Relaxed surfaces of Al9Ta7Ru16 (Fm-3m)

Miller indices refer to the conventional cell with roughly a = 12.2 Å. A slab's termination, or an adsorbate's site, needn't be the most stable one. Unless it was free, the lattice is the bulk crystal's, which may come from another functional.

A (110) slab (27 Al, 48 Ru and 21 Ta atoms), relaxed in r2SCAN with the first 32 atoms held:
96
Lattice="8.6651 0 0 0 12.2544 0 0 0 25.7466" pbc="T T F"
Ta 0 0 11.783
Ta 4.333 0 11.783
Ru 2.172 1.527 11.783
Ru 6.493 1.527 11.783
Al 0 3.064 11.783
Al 4.333 3.085 11.783
Ru 2.177 4.603 11.783
Ru 6.488 4.603 11.783
Ta 0 6.127 11.783
Al 4.333 6.127 11.783
Ru 2.177 7.651 11.783
Ru 6.488 7.651 11.783
Al 0 9.191 11.783
Al 4.333 9.169 11.783
Ru 2.172 10.727 11.783
Ru 6.493 10.727 11.783
Ru 4.333 1.527 13.943
Ta 2.166 3.064 13.949
Ta 6.499 3.064 13.949
Ru 4.333 4.603 13.938
Al 2.181 6.127 13.934
Al 6.484 6.127 13.934
Ru 4.333 7.651 13.938
Ta 2.166 9.191 13.949
Ta 6.499 9.191 13.949
Ru 4.333 10.727 13.943
Al 2.151 0 13.964
Al 6.514 0 13.964
Ru 0 1.524 13.96
Ru 0 4.6 13.955
Ru 0 7.655 13.955
Ru 0 10.73 13.96
Al 0 3.061 7.419
Al 4.333 3.061 7.362
Al 0 9.193 7.419
Al 4.333 9.193 7.362
Ta 4.333 0 7.501
Ru 2.177 1.545 7.523
Ru 6.488 1.545 7.523
Ru 2.162 4.564 7.521
Ru 6.503 4.564 7.521
Ta 0 6.127 7.519
Ta 4.333 6.127 7.53
Ru 2.162 7.69 7.521
Ru 6.503 7.69 7.521
Ru 2.177 10.709 7.523
Ru 6.488 10.709 7.523
Al 0 0 7.568
Al 2.136 0 9.588
Al 6.529 0 9.588
Ru 0 1.537 9.647
Ru 4.333 1.519 9.601
Ta 2.17 3.062 9.589
Ta 6.495 3.062 9.589
Ru 0 4.616 9.603
Ru 4.333 4.616 9.62
Al 2.181 6.127 9.622
Al 6.484 6.127 9.622
Ru 0 7.639 9.603
Ru 4.333 7.638 9.62
Ta 2.17 9.193 9.589
Ta 6.495 9.193 9.589
Ru 0 10.718 9.647
Ru 4.333 10.735 9.601
Al 0 0 16.029
Ta 4.333 0 16.148
Ru 2.149 1.528 16.12
Ru 6.516 1.528 16.12
Al 0 3.039 16.123
Al 4.333 3.045 16.122
Ru 2.158 4.584 16.134
Ru 6.507 4.584 16.134
Ta 0 6.127 16.15
Ta 4.333 6.127 16.135
Ru 2.158 7.67 16.134
Ru 6.507 7.67 16.134
Al 0 9.215 16.123
Al 4.333 9.209 16.122
Ru 2.149 10.726 16.12
Ru 6.516 10.726 16.12
Ru 0 1.42 18.146
Ru 0 10.834 18.146
Ru 4.333 1.504 18.223
Ta 2.129 3.028 18.222
Ta 6.536 3.028 18.222
Ru 0 4.628 18.219
Ru 4.333 4.61 18.197
Ru 0 7.626 18.219
Ru 4.333 7.644 18.197
Ta 2.129 9.226 18.222
Ta 6.536 9.226 18.222
Ru 4.333 10.751 18.223
Al 2.207 0 18.382
Al 6.458 0 18.382
Al 2.185 6.127 18.383
Al 6.481 6.127 18.383

A (331) slab (36 Al, 64 Ru and 28 Ta atoms), relaxed in r2SCAN with the first 48 atoms held:
128
Lattice="8.6651 0 0 4.3326 18.8852 0 0 0 25.8157" pbc="T T F"
Ru 4.333 8.936 10.962
Ru 8.665 8.943 10.978
Ru 6.505 18.392 10.97
Ru 10.825 18.392 10.97
Al 2.181 7.451 11.308
Al 6.484 7.451 11.308
Al 4.333 16.897 11.323
Al 8.665 16.876 11.328
Ru 4.333 5.969 11.662
Ru 8.665 5.969 11.679
Ru 6.51 15.399 11.676
Ru 10.82 15.399 11.676
Ta 2.166 4.473 12.025
Ta 6.499 4.473 12.025
Ta 4.333 13.915 12.025
Al 8.665 13.915 12.025
Ru 4.333 2.976 12.372
Ru 8.665 2.977 12.389
Ru 6.51 12.432 12.375
Ru 10.82 12.432 12.375
Al 2.151 1.494 12.743
Al 6.514 1.494 12.743
Al 4.333 10.934 12.728
Al 8.665 10.954 12.723
Ru 4.333 0.003 13.073
Ru 8.665 0.01 13.089
Ru 6.505 9.438 13.081
Ru 10.825 9.438 13.081
Ta 4.333 7.952 13.431
Ta 8.665 7.952 13.431
Ta 6.499 17.394 13.431
Ta 10.831 17.394 13.431
Ru 2.16 6.465 13.782
Ru 6.505 6.465 13.782
Ru 4.333 15.901 13.79
Ru 8.665 15.893 13.774
Al 8.665 4.949 14.139
Al 4.333 4.97 14.134
Al 6.514 14.409 14.119
Al 10.816 14.409 14.119
Ru 2.155 3.471 14.487
Ru 6.51 3.471 14.487
Ru 4.333 12.927 14.49
Ru 8.665 12.927 14.473
Ta 4.333 1.988 14.837
Al 8.665 1.988 14.837
Ta 6.499 11.431 14.837
Ta 10.831 11.431 14.837
Ru 8.665 4.913 7.532
Ru 4.333 4.85 7.624
Ru 6.499 14.337 7.565
Ru 10.832 14.337 7.565
Ta 2.174 3.506 7.947
Ta 6.491 3.506 7.947
Ta 4.333 12.933 7.951
Ta 8.665 12.941 7.977
Ru 4.333 1.964 8.245
Ru 6.495 11.415 8.25
Ru 10.836 11.415 8.25
Ru 8.665 1.982 8.261
Al 2.162 0.451 8.442
Al 6.503 0.451 8.442
Al 4.333 9.909 8.487
Al 8.665 9.893 8.468
Ru 2.16 8.444 8.911
Ru 6.505 8.444 8.911
Ru 4.333 17.904 8.916
Ru 8.665 17.895 8.909
Ta 8.665 6.934 9.195
Ta 6.512 16.376 9.22
Ta 10.818 16.376 9.22
Al 4.333 6.949 9.26
Ru 2.171 5.481 9.562
Ru 6.494 5.481 9.562
Ru 4.333 14.91 9.551
Ru 8.665 14.891 9.603
Al 8.665 3.985 9.94
Al 4.333 3.974 9.956
Al 6.509 13.407 9.961
Al 10.822 13.407 9.961
Ru 2.168 2.474 10.268
Ru 6.497 2.474 10.268
Ru 4.333 11.925 10.264
Ru 8.665 11.929 10.283
Ta 4.333 0.964 10.586
Ta 8.665 0.967 10.612
Ta 6.499 10.4 10.597
Ta 10.831 10.4 10.597
Ru 4.333 9.936 15.143
Ru 2.142 0.515 15.179
Ru 6.524 0.515 15.179
Ru 8.665 9.937 15.187
Al 2.197 8.447 15.545
Al 6.468 8.447 15.545
Al 4.333 17.915 15.529
Al 8.665 17.917 15.517
Ru 4.333 6.964 15.822
Ru 8.665 6.985 15.858
Ru 6.492 16.448 15.859
Ru 10.838 16.448 15.859
Ta 2.158 5.413 16.341
Ta 6.507 5.413 16.341
Ta 4.333 14.882 16.339
Ta 8.665 14.871 16.326
Ru 4.333 3.948 16.593
Ru 8.665 3.895 16.576
Ru 6.493 13.421 16.577
Ru 10.838 13.421 16.577
Al 4.333 11.965 16.97
Al 8.665 11.981 17.025
Ru 8.665 1.119 17.139
Al 2.198 2.554 17.071
Al 6.468 2.554 17.071
Ru 4.333 1.072 17.206
Ru 6.506 10.476 17.191
Ru 10.824 10.476 17.191
Al 4.333 8.949 17.514
Ta 8.665 8.97 17.548
Ta 6.474 18.473 17.543
Ta 10.857 18.473 17.543
Ru 2.159 7.482 17.874
Ru 6.506 7.482 17.874
Ru 4.333 16.91 17.9
Ru 8.665 16.929 17.86
Al 4.333 5.976 18.173
Al 8.665 5.977 18.199
Al 6.525 15.478 18.215
Al 10.806 15.478 18.215

A (111) slab (18 Al, 32 Ru and 14 Ta atoms), relaxed in r2SCAN with the first 28 atoms held:
64
Lattice="8.6651 0 0 -4.3326 7.5042 0 0 0 29.0381" pbc="T T F"
Ta 0 2.501 11.867
Ta 4.333 2.501 11.867
Ta -2.166 6.254 11.867
Ta 2.166 6.254 11.867
Ru 2.172 1.254 12.749
Ru 6.493 1.254 12.749
Ru 4.333 4.996 12.749
Ru 0 5.003 12.765
Al 0 0 13.636
Al -2.151 3.761 13.649
Al 2.151 3.761 13.649
Al 0 7.487 13.649
Ru 0 2.514 14.525
Ru 4.333 2.501 14.513
Ru -2.155 6.247 14.525
Ru 2.155 6.247 14.525
Ta 2.166 1.251 15.405
Ta 6.499 1.251 15.405
Al 0 5.003 15.405
Ta 4.333 5.003 15.405
Ru 0 0 16.297
Ru -2.155 3.758 16.285
Ru 2.155 3.758 16.285
Ru 0 7.492 16.285
Al 0 2.519 17.161
Al 4.333 2.501 17.174
Al -2.151 6.245 17.161
Al 2.151 6.245 17.161
Ru 2.237 1.292 7.631
Ru 6.428 1.292 7.631
Ru 4.333 4.921 7.631
Al 0 0 8.317
Ta 4.333 0.018 8.403
Ta 2.182 3.743 8.403
Ta 6.483 3.743 8.403
Ru 0 2.498 9.221
Ru 4.333 2.501 9.205
Ru -2.169 6.255 9.221
Ru 2.169 6.255 9.221
Al 0 5.003 10.028
Al 2.135 1.233 10.108
Al 6.53 1.233 10.108
Al 4.333 5.038 10.108
Ru 0 0 11.006
Ru -2.162 3.755 10.955
Ru 2.162 3.755 10.955
Ru 0 7.499 10.955
Ru 2.165 1.25 18.021
Ru 6.501 1.25 18.021
Ru 0 5.003 17.98
Ru 4.333 5.005 18.021
Ta 0 0 18.839
Ta -2.127 3.775 19.012
Ta 2.127 3.775 19.012
Ta 0 7.459 19.012
Ru 4.333 2.501 19.695
Ru 0 2.448 19.853
Ru -2.213 6.28 19.853
Ru 2.213 6.28 19.853
Al 2.262 1.306 20.645
Al 6.403 1.306 20.645
Al 4.333 4.893 20.645
Al 0 5.003 20.565
Ru 0 0 21.222

A (311) slab (27 Al, 48 Ru and 21 Ta atoms), relaxed in r2SCAN with the first 36 atoms held:
96
Lattice="8.6651 0 0 -4.3326 14.3695 0 0 0 25.9908" pbc="T T F"
Ru 0 3.915 11.141
Ru 4.333 3.932 11.145
Ru -2.16 11.102 11.151
Ru 2.16 11.102 11.151
Al 0 1.297 11.628
Al 4.333 1.306 11.609
Al -2.181 8.477 11.603
Al 2.181 8.477 11.603
Ru 2.177 5.882 12.064
Ru 6.488 5.882 12.064
Ru 0 13.056 12.072
Ru 4.333 13.07 12.083
Ta 2.166 3.266 12.533
Ta 6.499 3.266 12.533
Ta 0 10.451 12.533
Ta 4.333 10.451 12.533
Ru 2.155 0.65 13.002
Ru 6.51 0.65 13.002
Ru 0 7.845 12.993
Ru 4.333 7.831 12.983
Al 4.333 5.234 13.437
Al 0 5.225 13.456
Al -2.181 12.424 13.463
Al 2.181 12.424 13.463
Ru 0 2.599 13.921
Ru 4.333 2.616 13.925
Ru -2.16 9.799 13.914
Ru 2.16 9.799 13.914
Al 0 0 14.38
Ta 4.333 0 14.38
Ta -2.166 7.185 14.38
Ta 2.166 7.185 14.38
Ru 2.172 4.57 14.846
Ru 6.493 4.57 14.846
Ru 0 11.753 14.835
Ru 4.333 11.77 14.84
Ru 2.144 3.268 7.673
Ru 0.01 10.414 7.684
Al 2.144 0.73 7.96
Al 0.002 7.871 7.995
Al 6.505 0.604 8.069
Al 4.356 7.779 8.129
Ru 0.072 5.27 8.5
Ru 2.102 12.444 8.514
Ru -2.12 12.486 8.507
Ru 4.293 5.293 8.558
Ta 0.027 2.655 8.853
Ta 4.299 2.707 8.868
Ta -2.132 9.822 8.878
Ta 2.149 9.803 8.885
Ru -0.009 0.05 9.277
Ru 4.321 0.081 9.279
Ru 2.206 7.207 9.302
Ru 6.485 7.207 9.296
Al 6.503 4.628 9.676
Al 4.33 11.788 9.671
Al 2.181 4.638 9.79
Al -0.006 11.831 9.764
Ru 2.157 1.995 10.229
Ru 6.496 2.007 10.2
Ru 0.001 9.169 10.243
Ru 4.339 9.167 10.219
Ta -0.005 6.528 10.657
Ta -2.188 13.728 10.667
Ta 2.179 13.726 10.674
Al 4.348 6.542 10.752
Al 2.153 1.973 15.254
Al 6.517 1.972 15.277
Al -0.008 9.158 15.285
Al 4.344 9.178 15.295
Ru -0.005 6.5 15.781
Ru 4.333 6.532 15.764
Ru -2.187 13.725 15.813
Ru 2.184 13.725 15.758
Ta 4.35 3.885 16.215
Ta 2.181 11.062 16.231
Ta -0.009 3.891 16.323
Ta -2.185 11.086 16.336
Ru -0.006 1.238 16.673
Ru 4.343 1.237 16.742
Ru 2.214 8.433 16.716
Ru -2.199 8.455 16.702
Al 2.089 5.879 17.199
Al 6.566 5.872 17.205
Al -0.022 13.034 17.163
Al 4.36 13.019 17.189
Ru 2.218 3.264 17.519
Ru 6.459 3.267 17.526
Ru 0.03 10.506 17.5
Ru 4.298 10.46 17.577
Al -0.003 7.987 17.797
Ta 6.533 0.497 17.947
Ta 2.136 0.756 17.877
Ta 4.341 7.695 17.957
Ru 4.315 5.221 18.301
Ru 2.182 12.419 18.35
